Relaxed structures from a DFT study of the coincidence interface of Al3Sc(111) with O-terminated α-quartz SiO2(0001)

They can include metastable forms and reference structures, such as a clean host or a free molecule. Learned potentials proposed many of the starting structures, and made any amorphous part.

A slab (Al42O48Sc14Si20), relaxed in r2SCAN with the first 12 atoms held:
124
Lattice="8.6688 5.0049 0 -8.6688 5.0049 0 0 0 31.2571" pbc="T T F"
Si -1.676 3.036 24.091
Si -6.011 5.538 24.091
Si 2.658 5.538 24.091
Si -1.676 8.041 24.091
O 2.416 2.019 24.729
O -1.918 4.522 24.729
O 6.751 4.522 24.729
O 2.416 7.024 24.729
O -1.166 2.019 25.257
O -5.5 4.522 25.257
O 3.169 4.522 25.257
O -1.166 7.024 25.257
Al -0.887 1.699 5.287
Al -5.245 4.161 5.289
Al -2.31 4.163 5.279
Al 0.539 4.163 5.298
Al 3.472 4.167 5.305
Al 6.308 4.159 5.299
Al -3.775 6.704 5.281
Al 2.007 6.696 5.296
Al 0.581 9.168 5.276
Sc 2.005 1.675 5.434
Sc -0.888 6.677 5.427
Sc 4.898 6.68 5.455
Al 0.54 2.525 7.74
Al 3.483 2.527 7.734
Al -6.666 4.98 7.719
Al -0.882 4.981 7.734
Al -2.358 7.526 7.734
Al 0.585 7.525 7.717
Al 3.434 7.519 7.75
Al -2.301 2.524 7.757
Sc -3.774 4.997 7.796
Sc 2.021 5.017 7.84
Al 4.897 4.981 7.765
Sc 7.778 5.019 7.795
Al 0.53 0.825 10.122
Al 2.001 3.36 10.134
Al -5.218 5.828 10.09
Al -2.374 5.811 10.132
Al 0.557 5.83 10.112
Sc 1.997 8.323 10.112
Al -0.896 8.352 10.081
Al -3.772 3.329 10.183
Sc -0.884 3.346 10.174
Sc 4.884 3.334 10.194
Al 3.469 5.843 10.206
Al 6.329 5.845 10.193
Sc 2.023 1.708 12.378
Al -5.248 4.16 12.448
Sc -0.883 6.664 12.365
Al 0.53 9.172 12.42
Al -3.785 6.606 12.501
Al -0.872 1.67 12.627
Al 0.567 4.195 12.581
Al 6.411 4.206 12.593
Al 1.965 6.614 12.609
Al -2.281 4.138 12.704
Al 3.434 4.192 12.723
Sc 4.881 6.691 12.653
Al -6.953 5.188 14.561
Al -2.229 7.28 14.634
Al 2.459 2.742 14.931
Al 0.22 6.435 14.903
Al 2.635 7.775 14.873
Sc -4.088 4.72 15.022
Al 5.027 4.424 15.05
Sc -0.841 1.669 15.582
O -8.434 4.986 15.758
O -4.551 2.836 15.933
O -3.073 6.279 15.924
O 1.042 2.878 16.02
O -0.187 5.169 15.991
O 3.822 3.173 16.126
O 5.783 5.824 16.059
O 1.237 7.574 16.082
Si 0.522 8.827 16.908
Si 0.352 4.039 16.951
Si 4.704 6.703 16.967
Si -4.063 7.007 17.011
O -0.925 3.046 17.39
O -5.005 5.748 17.427
O 3.533 5.699 17.415
O -0.839 8.208 17.465
O -7.284 4.603 18.001
O 1.212 4.667 18.134
O -3.258 2.443 18.189
O -3.26 7.664 18.202
Si -6.01 5.345 18.704
Si 2.572 5.36 18.726
Si -1.858 2.992 18.8
Si -1.801 8.077 18.795
O -1.934 4.497 19.3
O 2.34 1.75 19.388
O 6.743 4.536 19.396
O 2.332 6.778 19.425
O -5.365 4.238 19.646
O 3.237 4.236 19.637
O -1.195 1.963 19.807
O -1.224 6.947 19.755
Si 2.876 2.879 20.487
Si -1.446 5.515 20.517
Si 2.917 7.89 20.503
Si 7.263 5.535 20.587
O 0.009 0.012 21.105
O -0.047 5.004 21.085
O -4.397 7.411 21.096
O 4.317 7.396 21.091
O 1.682 3.119 21.503
O 1.744 8.153 21.541
O -2.625 5.581 21.574
O 6.111 5.61 21.671
Si 0.587 4.053 22.284
Si -3.739 6.519 22.317
Si 4.945 6.528 22.347
Si 0.613 9.055 22.306
O -0.59 3.117 22.833
O -0.575 8.124 22.837
O -4.91 5.581 22.858
O 3.769 5.586 22.866
O 1.308 4.987 23.345
O -3.06 2.518 23.389
O -7.375 4.989 23.386
O -3.031 7.489 23.354

A slab (Al45O48Sc15Si20), relaxed in r2SCAN with the first 12 atoms held:
128
Lattice="8.6688 5.0049 0 -8.6688 5.0049 0 0 0 31.2571" pbc="T T F"
Si -1.676 3.036 24.091
Si -6.011 5.538 24.091
Si 2.658 5.538 24.091
Si -1.676 8.041 24.091
O 2.416 2.019 24.729
O -1.918 4.522 24.729
O 6.751 4.522 24.729
O 2.416 7.024 24.729
O -1.166 2.019 25.257
O -5.5 4.522 25.257
O 3.169 4.522 25.257
O -1.166 7.024 25.257
Al -0.833 1.567 4.546
Al 0.599 4.044 4.549
Al -5.187 4.04 4.551
Al -2.26 4.047 4.559
Al 3.514 4.039 4.552
Al 6.366 4.04 4.558
Al -3.727 6.584 4.561
Al 2.055 6.575 4.566
Al 0.629 9.043 4.559
Sc 2.052 1.547 4.696
Sc -0.833 6.555 4.721
Sc 4.946 6.556 4.703
Al -2.255 2.397 6.996
Al 0.578 2.399 6.997
Al 3.513 2.398 6.997
Al 4.939 4.849 6.985
Al -6.613 4.852 6.995
Al -0.84 4.86 7.019
Al -2.308 7.401 7.014
Al 0.632 7.397 7.022
Al 3.476 7.402 6.999
Sc -3.726 4.895 7.092
Sc 2.044 4.889 7.104
Sc 7.834 4.869 7.09
Al 0.625 0.715 9.38
Al -3.725 3.234 9.379
Sc -0.842 3.229 9.39
Al 2.041 3.228 9.413
Sc 4.928 3.203 9.394
Al -5.16 5.712 9.447
Al -2.26 5.75 9.438
Al 3.496 5.711 9.407
Al 6.366 5.713 9.358
Sc 2.065 8.214 9.409
Al 0.606 5.727 9.476
Al -0.834 8.217 9.48
Al -0.863 1.321 11.58
Al 3.527 3.985 11.746
Al -2.384 4.151 11.684
Sc 4.977 6.593 11.737
Sc 1.977 1.595 11.782
Al -5.127 4.079 11.765
Al 6.39 4.051 11.782
Al 2.117 6.574 11.805
Al 0.733 4.153 11.886
Al 0.644 9.068 11.879
Al -3.761 6.567 11.983
Sc -0.823 6.568 11.987
Al -0.988 2.962 13.573
Al -6.345 4.978 13.92
Al 3.528 5.355 13.943
Al 5.375 3.12 14.231
Al 6.169 5.718 14.248
Al 0.926 5.814 14.229
Al -0.68 8.666 14.217
Sc -3.55 4.164 14.39
Al 2.548 2.744 14.526
Al 2.679 7.717 15.214
O 4.122 2.536 15.594
O -4.266 2.759 15.799
O 0.192 5.151 15.845
O 0.08 9.441 15.772
O -2.986 5.512 15.94
Sc -0.306 1.454 15.957
O 1.419 2.809 15.986
Sc -1.253 6.548 16.129
O 6.329 6.07 16.167
Si -3.99 6.532 16.758
O 1.917 7.816 16.793
Si 0.755 4.004 16.869
Si 5.068 6.783 16.937
Si 0.736 8.794 17.135
O -0.519 3.12 17.464
O -5.114 5.746 17.535
O 4.008 5.718 17.519
O -2.888 7.34 17.696
O -0.5 7.859 17.702
O 1.602 4.748 17.968
O -7.597 5.104 18.017
O -3.033 2.718 18.103
Si 2.901 5.424 18.702
Si -1.611 3.083 18.761
Si -6.171 5.526 18.772
Si -1.786 7.983 18.781
O 6.71 4.503 19.192
O -1.692 4.578 19.291
O 2.291 1.944 19.442
O 2.463 6.78 19.414
O -1.121 1.921 19.726
O -5.645 4.322 19.656
O 3.437 4.296 19.697
O -1.413 7.019 19.966
Si 2.961 2.978 20.547
Si 7.208 5.496 20.463
Si 2.868 7.933 20.512
Si -1.419 5.521 20.624
O -0.091 9.934 21.046
O -4.377 2.554 21.125
O -4.337 7.347 21.067
O 0.005 5.087 21.171
O 5.986 5.624 21.461
O 1.658 8.08 21.527
O 1.796 3.251 21.586
O -2.641 5.444 21.629
Si 0.612 4.088 22.347
Si -3.72 6.465 22.328
Si 4.91 6.558 22.287
Si 0.58 9.044 22.289
O -0.571 3.125 22.827
O 3.726 5.618 22.811
O -0.584 8.111 22.847
O -4.917 5.566 22.857
O -7.366 5.011 23.311
O -3.016 7.464 23.334
O -3.013 2.451 23.353
O 1.262 5.012 23.449

A slab (Al33O48Sc11Si20), relaxed in r2SCAN with the first 12 atoms held:
112
Lattice="8.6688 5.0049 0 -8.6688 5.0049 0 0 0 31.2571" pbc="T T F"
Si 1.676 1.969 24.091
Si -2.658 4.472 24.091
Si 6.011 4.472 24.091
Si 1.676 6.974 24.091
O -2.416 2.986 24.729
O -6.751 5.488 24.729
O 1.918 5.488 24.729
O -2.416 7.991 24.729
O 1.166 2.986 25.257
O -3.169 5.488 25.257
O 5.5 5.488 25.257
O 1.166 7.991 25.257
Al 2.637 4.75 7.546
Al -1.665 2.219 7.592
Al 1.174 2.234 7.595
Al -3.146 4.781 7.582
Al -4.565 7.243 7.577
Al -1.722 7.226 7.558
Al 1.22 7.225 7.553
Al 4.043 7.231 7.567
Al -0.251 9.777 7.578
Sc -0.252 4.733 7.727
Sc 5.537 4.746 7.719
Sc -6.048 4.749 7.755
Al -4.569 5.592 10.026
Al -1.7 5.58 10.026
Al 1.215 5.572 9.994
Al 4.065 5.576 9.989
Al -3.134 8.044 9.993
Al 2.634 8.062 10.014
Sc -3.141 3.078 10.08
Al -0.243 3.05 10.072
Sc 2.632 3.059 10.136
Al -7.497 5.594 10.105
Al 6.996 5.586 10.06
Sc -0.242 8.077 10.066
Sc 2.626 6.402 12.324
Al 4.12 3.895 12.362
Al -4.598 3.952 12.402
Sc -3.105 6.401 12.412
Al -0.209 6.449 12.373
Al 5.504 6.439 12.424
Al -1.651 8.903 12.439
Sc -0.275 1.405 12.522
Al -1.692 3.871 12.495
Al 1.189 3.885 12.609
Al -6.043 6.445 12.634
Al 1.182 8.891 12.555
Al 5.434 3.398 14.626
Al 2.938 4.885 14.573
Al -1.515 5.802 14.582
Al 3.533 7.53 14.585
Al -0.26 8.452 14.864
Al 6.036 6.021 14.97
Sc -4.553 5.652 15.09
Sc 0.555 3.101 15.455
O -1 1.586 15.6
O -5.366 3.878 15.819
O -0.393 4.819 15.794
O -1.024 7.111 15.923
O 4.92 7.095 15.962
O -4.09 7.447 15.991
O 2.464 3.974 16.105
O 0.397 9.446 16.15
Si -0.357 0.654 16.829
Si -4.435 3.18 16.998
Si 3.703 3.366 17.032
Si -0.341 6.018 16.96
O 0.672 1.85 17.372
O -3.46 4.399 17.422
O 1.07 6.611 17.394
O 4.645 4.497 17.655
O 7.18 5.2 17.849
O 3.095 2.359 18.108
O -1.18 5.424 18.178
O 3.381 7.517 18.161
Si 5.902 4.648 18.712
Si 1.958 6.949 18.749
Si 1.66 1.984 18.753
Si -2.517 4.692 18.771
O -6.922 5.521 19.323
O -2.455 8.215 19.335
O -2.277 3.244 19.402
O 2.138 5.539 19.464
O 1.12 3.156 19.676
O -3.245 5.74 19.709
O 5.515 5.788 19.733
O 1.228 8.048 19.652
Si -2.821 2.157 20.536
Si -7.286 4.437 20.509
Si -2.923 7.139 20.503
Si 1.435 4.525 20.552
O 0.024 5.088 21.042
O -4.227 2.631 21.112
O 4.344 2.595 21.107
O -0.014 9.912 21.123
O -6.072 4.385 21.528
O -1.714 6.952 21.52
O -1.63 1.925 21.555
O 2.511 4.319 21.691
Si -0.573 0.927 22.302
Si -4.94 3.5 22.316
Si -0.615 5.998 22.276
Si 3.722 3.46 22.365
O 0.638 1.847 22.802
O 0.568 6.907 22.847
O 4.899 4.42 22.86
O -3.801 4.455 22.889
O -1.326 5.024 23.309
O 3.027 7.516 23.339
O 3.084 2.478 23.433
O 7.367 5.037 23.383

A slab (Al39O48Sc13Si20), relaxed in r2SCAN with the first 12 atoms held:
120
Lattice="8.6688 5.0049 0 -8.6688 5.0049 0 0 0 31.2571" pbc="T T F"
Si -1.676 3.036 24.091
Si -6.011 5.538 24.091
Si 2.658 5.538 24.091
Si -1.676 8.041 24.091
O 2.416 2.019 24.729
O -1.918 4.522 24.729
O 6.751 4.522 24.729
O 2.416 7.024 24.729
O -1.166 2.019 25.257
O -5.5 4.522 25.257
O 3.169 4.522 25.257
O -1.166 7.024 25.257
Al -4.15 2.59 6.095
Al -1.198 2.575 6.144
Al 1.621 2.573 6.124
Al -2.684 5.148 6.123
Al 3.102 5.13 6.108
Al -4.085 7.588 6.122
Al 1.67 7.599 6.134
Al -8.447 5.121 6.151
Al -1.255 7.595 6.173
Sc -5.564 5.104 6.294
Sc 0.212 5.095 6.303
Sc 5.991 5.105 6.327
Al 1.618 0.946 8.581
Al -1.21 0.953 8.625
Al -5.581 3.413 8.564
Sc -2.68 3.432 8.6
Al 0.208 3.404 8.601
Sc 3.102 3.447 8.613
Al -1.256 5.948 8.601
Al -4.079 5.962 8.562
Al 1.666 5.95 8.573
Al 4.52 5.954 8.58
Al -2.688 8.415 8.623
Sc 0.175 8.442 8.722
Al -4.07 4.238 10.94
Al -5.554 6.8 10.923
Sc 3.09 6.786 10.875
Al -2.668 1.736 11.017
Sc 0.256 1.733 11.007
Al -7.016 4.246 10.962
Al -1.229 4.241 10.989
Al 1.682 4.299 11.003
Al 0.189 6.735 11.043
Sc -2.697 6.759 10.997
Al 4.563 4.295 11.087
Al -1.268 9.277 11.266
Al 1.82 2.651 13.215
Sc -5.545 5.144 13.197
Al 1.674 7.613 13.245
Al -4.122 2.606 13.253
Al -1.242 2.624 13.256
Al -2.682 5.074 13.273
Al 3.207 5.147 13.396
Al -1.263 7.581 13.5
Sc 0.205 5.073 13.56
Al -8.299 5.047 13.759
Al 4.603 2.739 13.865
Sc 6.183 5.303 14.366
Al -5.749 3.67 15.455
O 8.349 4.873 15.487
Al 2.547 1.59 15.625
Sc -2.446 3.51 15.707
O -4.42 7.356 15.728
O -0.068 4.95 15.789
Al -1.081 6.458 15.891
O 5.841 6.255 16.092
O 1.502 8.046 16.282
O 1.447 2.732 16.357
O -4.421 3.115 16.486
O -2.566 5.638 16.575
Si 0.339 9.048 16.733
Si 0.496 3.869 16.924
Si -3.826 6.573 17.043
Si 4.723 6.698 17.183
O -0.85 7.915 17.262
O -0.961 3.19 17.391
O -5.242 5.81 17.439
O 3.576 5.631 17.483
O -7.716 5.014 17.893
O 1.133 4.776 18.079
O -3.28 7.571 18.166
O -3.152 2.226 18.478
Si 2.532 5.319 18.725
Si -6.327 5.397 18.701
Si -1.798 7.96 18.724
Si -1.746 2.919 18.869
O 6.905 4.453 19.238
O 2.201 1.739 19.517
O -5.704 4.17 19.49
O -1.956 4.38 19.455
O 2.28 6.694 19.483
O 3.16 4.166 19.62
O -1.205 6.848 19.682
O -0.939 1.889 19.766
Si 2.857 2.855 20.539
Si 7.305 5.483 20.49
Si 2.82 7.865 20.488
Si -1.417 5.468 20.561
O 0.004 4.995 21.105
O -4.382 7.382 21.071
O 4.256 7.509 21.089
O -0.016 9.944 21.127
O 6.027 5.642 21.426
O 1.752 3.129 21.64
O -2.566 5.627 21.638
O 1.708 8.094 21.591
Si 0.608 4.059 22.331
Si -3.732 6.534 22.331
Si 4.924 6.548 22.26
Si 0.603 9.02 22.34
O -0.577 3.124 22.849
O 3.758 5.61 22.832
O -4.906 5.588 22.859
O -0.584 8.085 22.851
O -3.007 2.462 23.323
O -7.376 4.98 23.39
O 1.279 5.02 23.396
O -3.059 7.527 23.37

A slab (Al42O48Sc14Si20), relaxed in r2SCAN with the first 12 atoms held:
124
Lattice="8.6688 5.0049 0 -8.6688 5.0049 0 0 0 31.2571" pbc="T T F"
Si -1.676 3.036 24.091
Si -6.011 5.538 24.091
Si 2.658 5.538 24.091
Si -1.676 8.041 24.091
O 2.416 2.019 24.729
O -1.918 4.522 24.729
O 6.751 4.522 24.729
O 2.416 7.024 24.729
O -1.166 2.019 25.257
O -5.5 4.522 25.257
O 3.169 4.522 25.257
O -1.166 7.024 25.257
Al -1.27 1.763 5.085
Al -5.626 4.216 5.084
Al -2.689 4.221 5.09
Al 0.159 4.231 5.101
Al 3.073 4.225 5.073
Al 5.929 4.214 5.075
Al -4.163 6.76 5.08
Al 1.624 6.758 5.093
Al 0.208 9.219 5.073
Sc 1.616 1.73 5.242
Sc 4.517 6.737 5.248
Sc -1.268 6.733 5.259
Al 0.151 2.589 7.549
Al 3.083 2.571 7.529
Al -7.032 5.019 7.516
Al 4.502 5.023 7.506
Al -2.729 7.575 7.536
Al 0.216 7.585 7.537
Al -2.673 2.585 7.555
Al -1.26 5.035 7.574
Sc -4.152 5.066 7.607
Sc 1.635 5.081 7.648
Sc 7.401 5.05 7.579
Al 3.06 7.575 7.559
Al 5.871 5.903 9.85
Al 0.233 0.881 9.862
Sc 4.5 3.389 9.893
Al -5.613 5.899 9.926
Al 0.152 5.937 9.944
Al -4.16 3.423 9.979
Sc -1.264 3.395 10.031
Al 1.636 3.434 9.954
Al -2.732 5.898 9.981
Al 3.066 5.902 10.024
Al -1.267 8.447 9.971
Sc 1.645 8.382 9.959
Al -1.313 1.265 11.962
Al -4.246 6.725 12.244
Sc 1.522 1.836 12.292
Al 5.832 4.142 12.335
Al 0.42 4.468 12.25
Al 0.281 9.196 12.34
Al -5.582 4.301 12.393
Al 3.119 4.276 12.431
Al -2.866 4.402 12.416
Sc -1.245 6.809 12.363
Sc 4.624 6.78 12.394
Al 1.729 6.776 12.562
Al -1.056 2.991 13.713
Al -7.074 5.31 14.545
Al -2.834 6.914 14.564
Sc 7.172 5.211 14.678
Al 2.657 2.778 14.774
Al 0.035 6.536 14.883
Al 2.755 7.968 14.878
O 4.309 2.54 15.569
O -4.398 2.634 15.749
O -8.436 4.915 15.752
O -0.267 5.096 15.918
O 5.871 5.558 16.043
O -2.91 5.737 16.05
O 1.247 7.547 16.004
O 1.812 3.424 16.146
Sc -2.155 3.893 16.071
Si 4.852 6.52 16.805
Si 0.669 4.192 16.92
Si -3.992 6.637 16.916
Si 0.525 8.777 16.9
O -5.14 5.671 17.444
O -0.852 8.126 17.398
O -0.562 3.195 17.454
O 3.735 5.723 17.6
O -2.904 2.585 17.722
O -7.33 4.501 18.061
O 1.213 5.096 18.107
O -3.279 7.489 18.051
Si -1.618 2.909 18.733
Si -6.094 5.33 18.748
Si -1.849 7.941 18.7
Si 2.641 5.47 18.795
O 2.23 1.746 19.4
O -1.921 4.329 19.367
O 6.65 4.347 19.41
O 2.42 6.865 19.52
O -1.249 6.805 19.639
O -1.164 1.737 19.665
O 3.13 4.224 19.656
O -5.374 4.32 19.746
Si 2.828 2.852 20.489
Si -1.445 5.438 20.509
Si 7.241 5.37 20.544
Si 2.985 7.956 20.596
O -0.031 4.981 21.089
O -4.424 7.375 21.055
O 4.409 7.447 21.114
O 0 9.893 21.064
O 1.681 3.078 21.564
O -2.625 5.571 21.557
O 6.122 5.582 21.644
O 1.832 8.15 21.669
Si 0.591 4.041 22.304
Si -3.741 6.516 22.292
Si 4.972 6.508 22.348
Si 0.634 9.035 22.336
O -0.606 3.118 22.828
O 3.76 5.596 22.845
O -4.902 5.58 22.864
O -0.547 8.1 22.867
O -3.02 7.501 23.311
O -3.048 2.467 23.423
O -7.396 5.041 23.379
O 1.301 4.986 23.36

A slab (Al42O48Sc14Si20), relaxed in r2SCAN with the first 12 atoms held:
124
Lattice="8.6688 5.0049 0 -8.6688 5.0049 0 0 0 31.2571" pbc="T T F"
Si -1.676 3.036 24.091
Si -6.011 5.538 24.091
Si 2.658 5.538 24.091
Si -1.676 8.041 24.091
O 2.416 2.019 24.729
O -1.918 4.522 24.729
O 6.751 4.522 24.729
O 2.416 7.024 24.729
O -1.166 2.019 25.257
O -5.5 4.522 25.257
O 3.169 4.522 25.257
O -1.166 7.024 25.257
Al -3.7 2.498 5.238
Al -0.852 2.497 5.228
Al 2.072 2.502 5.22
Al -5.169 5.039 5.227
Al 0.612 5.049 5.245
Al -3.742 7.506 5.228
Al -0.813 7.5 5.239
Al 2.023 7.503 5.247
Al 6.389 5.05 5.255
Sc -8.059 5.014 5.396
Sc -2.276 5.013 5.379
Sc 3.499 5.017 5.41
Al -0.851 0.857 7.705
Al -2.273 3.307 7.672
Al 3.499 3.322 7.686
Al -6.583 5.862 7.671
Al -3.735 5.853 7.674
Al -0.807 5.863 7.7
Al 2.019 5.865 7.715
Al 4.969 5.863 7.712
Al 0.602 8.313 7.701
Sc -5.177 3.332 7.761
Sc 0.622 3.344 7.755
Sc -2.284 8.352 7.751
Al -3.716 4.18 10.031
Sc -5.154 6.692 10.037
Sc -2.259 1.691 10.125
Al 0.614 1.698 10.096
Al -6.629 4.19 10.07
Al -0.806 4.19 10.067
Al 2.048 4.194 10.111
Al 4.954 4.185 10.109
Al -2.28 6.719 10.09
Al 3.492 6.694 10.148
Al -0.854 9.188 10.09
Sc 0.587 6.71 10.186
Al -5.137 5.017 12.321
Sc -2.27 4.972 12.336
Al 2.077 2.479 12.42
Sc -8.063 5.006 12.425
Al -3.714 2.534 12.48
Al 0.579 4.947 12.547
Sc 3.469 4.958 12.494
Al 6.377 4.982 12.481
Al -3.71 7.476 12.513
Al -0.801 2.5 12.595
Al 2.05 7.485 12.678
Al -0.834 7.487 12.865
Al -3.816 4.516 14.631
Al -6.396 4.327 14.677
Al 4.388 6.22 14.671
Al 0.532 1.447 14.811
Al 3.037 3.441 14.804
Al -1.493 5.615 14.878
Sc 6.335 3.913 15.175
Sc 1.648 6.514 15.621
O 1.381 2.917 15.731
O -0.428 0.421 15.947
O 4.325 2.81 15.899
O -0.058 5.207 15.894
O 5.59 5.617 15.956
O -2.989 5.604 16.064
O 1.348 8.464 16.081
O 3.602 6.928 16.222
Si 0.658 4.005 16.757
Si 0.241 9.334 16.925
Si -3.984 6.595 16.954
Si 4.859 6.445 17.178
O -1 8.289 17.249
O 1.852 4.977 17.367
O -5.263 5.784 17.503
O -2.864 2.61 17.696
O -0.31 3.228 17.723
O -7.694 4.989 18.172
O -3.189 7.295 18.156
O 4.299 5.45 18.289
Si -1.627 3.003 18.694
Si -6.17 5.179 18.747
Si -1.798 7.913 18.704
Si 2.79 5.112 18.78
O -5.621 3.741 19.188
O 2.74 3.654 19.366
O 6.715 4.312 19.417
O -1.973 4.4 19.369
O 2.253 6.332 19.641
O -1.027 6.805 19.555
O -1.282 1.8 19.663
O -6.244 6.196 19.951
Si 2.801 7.684 20.427
Si 7.18 5.435 20.527
Si -1.396 5.476 20.473
Si 2.796 2.613 20.631
O -0.023 4.928 21.073
O 8.584 5.019 21.138
O 4.242 7.434 21.072
O 4.297 2.561 21.169
O 1.655 8.145 21.418
O -2.572 5.736 21.507
O 5.997 5.588 21.568
O 1.685 3.03 21.669
Si 0.588 4.034 22.326
Si -3.719 6.577 22.321
Si 4.909 6.55 22.306
Si 0.586 9.046 22.276
O -0.606 3.114 22.843
O -4.892 5.624 22.846
O 3.734 5.61 22.842
O -0.578 8.1 22.838
O -3.046 2.504 23.349
O -7.335 4.949 23.339
O 1.285 5.006 23.366
O -3.045 7.498 23.413

A slab (Al30O48Sc10Si20), relaxed in r2SCAN with the first 12 atoms held:
108
Lattice="8.6688 5.0049 0 -8.6688 5.0049 0 0 0 31.2571" pbc="T T F"
Si 1.676 1.969 24.091
Si -2.658 4.472 24.091
Si 6.011 4.472 24.091
Si 1.676 6.974 24.091
O -2.416 2.986 24.729
O -6.751 5.488 24.729
O 1.918 5.488 24.729
O -2.416 7.991 24.729
O 1.166 2.986 25.257
O -3.169 5.488 25.257
O 5.5 5.488 25.257
O 1.166 7.991 25.257
Al 0.056 3.128 8.538
Al 1.494 5.652 8.533
Al 7.251 5.706 8.487
Al -2.918 8.1 8.529
Al 0.085 8.093 8.508
Al 2.949 8.144 8.498
Al -2.823 3.12 8.557
Al 2.939 3.118 8.551
Sc -7.179 5.637 8.597
Al -4.288 5.646 8.55
Sc -1.406 5.626 8.697
Sc 4.375 5.64 8.677
Al 0.044 1.518 10.916
Al 2.919 6.506 10.943
Sc -1.405 8.977 10.895
Al 1.515 9.009 10.894
Al 4.389 3.952 11.002
Al -5.705 6.487 10.97
Al -2.883 6.492 10.988
Al 0.039 6.49 10.951
Al 5.877 6.476 10.967
Sc -4.249 3.924 11.121
Al -1.384 3.973 11.057
Sc 1.52 4.029 11.124
Al 1.465 2.221 13.24
Sc 1.468 7.39 13.231
Al 0.072 9.838 13.192
Al -5.761 4.826 13.285
Al 5.773 4.856 13.313
Al -1.401 7.327 13.355
Sc -1.387 2.28 13.454
Al -2.778 4.809 13.522
Al 0.02 4.93 13.456
Al 2.91 4.917 13.648
Sc -4.307 7.315 13.552
Al 4.357 7.342 13.844
Al 0.245 8.447 15.549
O 3.952 2.463 15.594
O 2.83 4.795 15.684
O -1.292 2.179 15.755
Al -1.659 3.924 15.802
Sc -6.305 6.011 15.836
Al 2.433 6.562 15.752
O 4.116 7.395 15.863
O -0.248 4.897 16.15
O -8.276 5.146 16.243
Si 3.413 3.586 16.631
O -0.699 7.513 16.698
O -5.337 4.741 16.835
Si -0.793 1.089 16.882
Si -4.435 3.478 17.092
Si -0.156 6.109 17.217
O 2.205 2.626 17.294
O -2.847 4.069 17.3
O 6.699 5.121 17.36
O 1.514 6.467 17.491
O 4.317 4.219 17.78
O -0.15 1.958 18.084
O 3.689 7.644 18.361
O -0.891 5.475 18.509
Si 5.717 4.603 18.562
Si 1.318 2.306 18.695
Si -2.269 4.7 18.874
Si 2.208 7.214 18.893
O -2.45 8.284 19.309
O 1.354 8.502 19.292
O -6.762 6.033 19.442
O 1.346 3.661 19.488
O -3.253 5.794 19.485
O -2.209 3.331 19.645
O 5.54 5.836 19.555
O 2.197 6.06 19.95
Si -7.15 4.735 20.388
Si -2.933 7.153 20.404
Si -2.826 2.092 20.544
Si 1.516 4.766 20.675
O -4.232 2.522 21.148
O 4.344 2.572 21.062
O -8.567 4.975 21.082
O 0.036 5.066 21.164
O -5.953 4.419 21.384
O -1.745 6.894 21.436
O -1.68 1.784 21.584
O 2.551 4.323 21.77
Si -0.546 0.876 22.31
Si -4.923 3.497 22.275
Si -0.645 6.034 22.306
Si 3.754 3.411 22.359
O 0.618 1.853 22.82
O 4.934 4.375 22.842
O -3.77 4.431 22.857
O 0.532 6.954 22.87
O 2.981 7.577 23.312
O 3.101 2.427 23.418
O 7.411 4.954 23.382
O -1.336 5.081 23.364

A slab (Al33O48Sc11Si20), relaxed in r2SCAN with the first 12 atoms held:
112
Lattice="8.6688 5.0049 0 -8.6688 5.0049 0 0 0 31.2571" pbc="T T F"
Si 1.676 1.969 24.091
Si -2.658 4.472 24.091
Si 6.011 4.472 24.091
Si 1.676 6.974 24.091
O -2.416 2.986 24.729
O -6.751 5.488 24.729
O 1.918 5.488 24.729
O -2.416 7.991 24.729
O 1.166 2.986 25.257
O -3.169 5.488 25.257
O 5.5 5.488 25.257
O 1.166 7.991 25.257
Al -3.134 4.639 7.635
Al 2.663 4.604 7.584
Al -4.543 7.102 7.63
Al -1.696 7.082 7.617
Al 1.237 7.087 7.582
Al 4.062 7.086 7.612
Al -0.224 9.632 7.638
Al -1.636 2.071 7.663
Al 1.197 2.097 7.653
Sc -6.025 4.615 7.798
Sc -0.236 4.586 7.767
Sc 5.567 4.6 7.778
Al 1.24 5.429 10.003
Al 4.094 5.425 10.02
Al 2.66 7.92 10.03
Sc -3.129 2.929 10.13
Al -0.218 2.915 10.145
Al -4.557 5.44 10.096
Al -1.683 5.432 10.076
Al 7.026 5.445 10.138
Al -3.112 7.899 10.056
Sc -0.21 7.934 10.127
Sc 2.665 2.914 10.187
Al -7.477 5.464 10.16
Sc 2.646 6.253 12.304
Al 4.123 3.76 12.425
Al -0.197 6.253 12.354
Al -4.579 3.785 12.466
Sc -3.098 6.257 12.48
Al 5.518 6.277 12.475
Al -1.639 8.757 12.496
Al -1.694 3.723 12.561
Al 1.226 3.758 12.619
Al 1.176 8.781 12.554
Sc -0.258 1.271 12.654
Al -6.014 6.306 12.786
Al 2.628 7.677 14.548
Al 3.145 4.941 14.649
Al -1.446 5.684 14.596
Al 5.483 3.355 14.683
Al -0.222 8.408 14.91
Al 6.054 6.083 15.05
Sc -4.37 5.518 15.303
O -0.852 1.484 15.51
Sc 0.661 3.042 15.459
O -5.319 3.703 15.809
O -0.315 4.746 15.82
O -0.981 7.034 15.903
O 2.55 3.938 16.095
O -4.002 7.388 16.063
O 0.453 9.359 16.225
O -3.391 2.003 16.315
Si -0.297 0.612 16.828
Si -4.362 3.05 17.001
Si -0.31 5.963 16.967
Si 3.757 3.326 17.059
O 0.711 1.826 17.371
O -3.567 4.463 17.371
O 1.085 6.571 17.423
O 4.674 4.47 17.678
O 7.216 5.197 17.837
O 3.118 2.337 18.131
O -1.219 5.402 18.146
O 3.388 7.492 18.18
Si -2.583 4.713 18.721
Si 5.941 4.651 18.71
Si 1.68 1.965 18.767
Si 1.977 6.93 18.774
O -2.366 3.256 19.337
O -6.911 5.5 19.33
O -2.409 8.221 19.344
O 2.151 5.519 19.49
O 1.127 3.137 19.683
O -3.267 5.767 19.684
O 5.54 5.781 19.736
O 1.233 8.027 19.671
Si -2.826 2.167 20.511
Si -7.286 4.422 20.517
Si -2.916 7.149 20.497
Si 1.433 4.506 20.564
O 0.019 5.072 21.043
O -4.227 2.615 21.122
O 4.352 2.613 21.098
O -0.013 9.915 21.121
O -1.603 1.965 21.505
O -6.074 4.375 21.54
O -1.721 6.933 21.523
O 2.494 4.3 21.716
Si -0.578 0.948 22.282
Si -4.937 3.493 22.321
Si -0.613 5.988 22.276
Si 3.721 3.452 22.371
O 0.636 1.853 22.801
O 0.571 6.9 22.843
O 4.889 4.418 22.872
O -3.796 4.452 22.885
O -1.319 5.02 23.318
O 3.032 7.514 23.35
O 3.093 2.457 23.433
O 7.344 5.065 23.359
